Relaxed structures from a DFT study of Ti on Hf's site next to a vacancy of O in HfO2 (P21/c); on the O site with 3 Hf at a mean 2.08 Å

They can include metastable forms, forms that only their symmetry keeps from distorting, and reference structures, such as a clean host or a free molecule. Many lattices were held, and may come from another functional. Learned potentials proposed many of the starting structures, and made any amorphous part.

A supercell with the defect (47 Hf, 95 O and 1 Ti atoms, charge +1, net moment 1 μB), relaxed in HSE06:
143
Lattice="-4.2489 10.3633 -5.2169 4.2489 10.3633 5.2169 11.0918 -5.1816 -5.2374" pbc="T T T"
Ti 7.557 5.53 -8.991
O 6.141 6.536 -7.95
O 6.649 3.856 -7.74
O 6.655 9.031 -7.729
O 8.499 5.998 -7.166
O 8.482 0.865 -7.032
O 3.378 6.049 -7.048
O 8.487 11.24 -7.05
Hf 5.099 4.957 -6.764
Hf 5.096 10.154 -6.759
Hf 7.308 2.393 -6.335
Hf 7.32 7.528 -6.345
Hf 2.24 7.563 -6.338
O 9.035 3.485 -6.097
O 9.012 -1.712 -6.045
O 3.902 3.471 -6.018
O 3.926 8.644 -6.035
O 9.033 8.626 -6.046
O -1.26 8.774 -5.851
O 10.801 -3.878 -5.38
O 10.844 1.262 -5.362
O 5.745 1.261 -5.346
O 0.63 6.438 -5.344
O 5.751 6.434 -5.345
O 10.865 6.457 -5.314
O 0.618 11.609 -5.326
O 5.739 11.623 -5.345
O 10.892 11.64 -5.343
O 6.221 3.92 -5.116
O 1.144 9.084 -5.133
O 6.226 9.096 -5.12
O 8.088 6.847 -4.494
O 8.052 1.74 -4.442
O 2.937 6.878 -4.439
O -2.193 11.971 -4.418
O 2.926 12.072 -4.42
O 8.06 12.074 -4.438
Hf 9.754 -2.363 -4.157
Hf 4.662 2.79 -4.153
Hf 9.764 2.806 -4.16
Hf -0.346 7.829 -4.232
Hf 4.655 7.982 -4.144
Hf 9.755 8.005 -4.141
Hf -0.501 13.155 -4.126
Hf 4.65 13.172 -4.148
Hf 9.778 13.195 -4.139
Hf 6.881 0.225 -3.711
Hf 11.978 0.208 -3.707
Hf 1.808 5.353 -3.677
Hf 6.872 5.395 -3.708
Hf 12.004 5.403 -3.68
Hf 1.741 10.59 -3.711
Hf 6.87 10.585 -3.713
Hf 11.987 10.59 -3.691
Hf 6.874 15.762 -3.71
O 8.593 -0.854 -3.427
O 3.483 4.27 -3.382
O 8.595 4.307 -3.434
O 3.419 9.455 -3.405
O 8.57 9.472 -3.412
O 3.454 14.669 -3.399
O 8.58 14.671 -3.425
O 5.307 1.327 -2.73
O 10.425 1.342 -2.745
O 0.247 6.486 -2.725
O 5.304 6.507 -2.731
O 10.421 6.53 -2.732
O 0.157 11.697 -2.704
O 5.288 11.688 -2.739
O 10.421 11.704 -2.736
O 5.31 16.876 -2.728
O 0.316 9.065 -2.628
O 5.786 -1.334 -2.516
O 0.672 3.822 -2.498
O 5.794 3.843 -2.495
O 10.9 3.852 -2.515
O 5.757 9.027 -2.509
O 10.898 9.049 -2.511
O 0.666 14.215 -2.486
O 5.776 14.203 -2.516
O 2.526 0.899 -1.846
O 7.619 0.879 -1.821
O 2.516 6.048 -1.8
O 7.629 6.079 -1.846
O 12.722 6.052 -1.815
O 2.454 11.211 -1.814
O 7.615 11.244 -1.839
O 2.517 16.477 -1.779
Hf 4.215 15.317 -1.557
Hf 4.225 -0.208 -1.535
Hf 4.226 4.947 -1.506
Hf -0.897 4.952 -1.527
Hf 9.332 4.968 -1.545
Hf 4.202 10.144 -1.537
Hf 9.328 10.155 -1.535
Hf -0.893 15.335 -1.52
Hf -0.9 10.255 -1.408
Hf 1.321 2.345 -1.079
Hf 6.441 2.375 -1.088
Hf 11.566 2.38 -1.093
Hf 1.31 7.538 -1.073
Hf 6.437 7.553 -1.091
Hf 11.543 7.564 -1.095
Hf 6.443 12.732 -1.098
Hf 1.339 12.761 -1.075
Hf 1.312 17.971 -1.049
O 3.02 3.455 -0.77
O 8.143 3.477 -0.8
O 13.282 3.46 -0.816
O 2.994 8.657 -0.809
O 8.133 8.671 -0.79
O 3.048 13.824 -0.812
O 4.871 6.437 -0.113
O 9.979 6.437 -0.129
O 4.868 11.623 -0.128
O 0.237 3.931 0.116
O 5.333 3.919 0.126
O 10.463 3.925 0.097
O 0.249 9.123 0.106
O 5.321 9.103 0.106
O 10.455 9.111 0.097
O 0.232 14.3 0.126
O 5.356 14.296 0.101
O 0.227 19.533 0.144
O 2.057 6.892 0.773
O 7.186 6.88 0.78
O 12.28 6.916 0.787
O 2.073 12.097 0.809
O 7.199 12.051 0.768
O 2.061 17.374 0.894
Hf 3.776 7.987 1.081
Hf 8.897 7.983 1.07
Hf 3.799 13.169 1.081
Hf 5.992 5.409 1.533
Hf 6.008 10.576 1.519
O 2.595 4.291 1.821
O 2.613 9.487 1.817
O 2.631 14.707 1.783
O 7.688 9.432 1.857
O 4.433 6.521 2.497
O 4.448 11.682 2.485
O 4.921 9.027 2.737
Hf 3.356 10.154 3.705
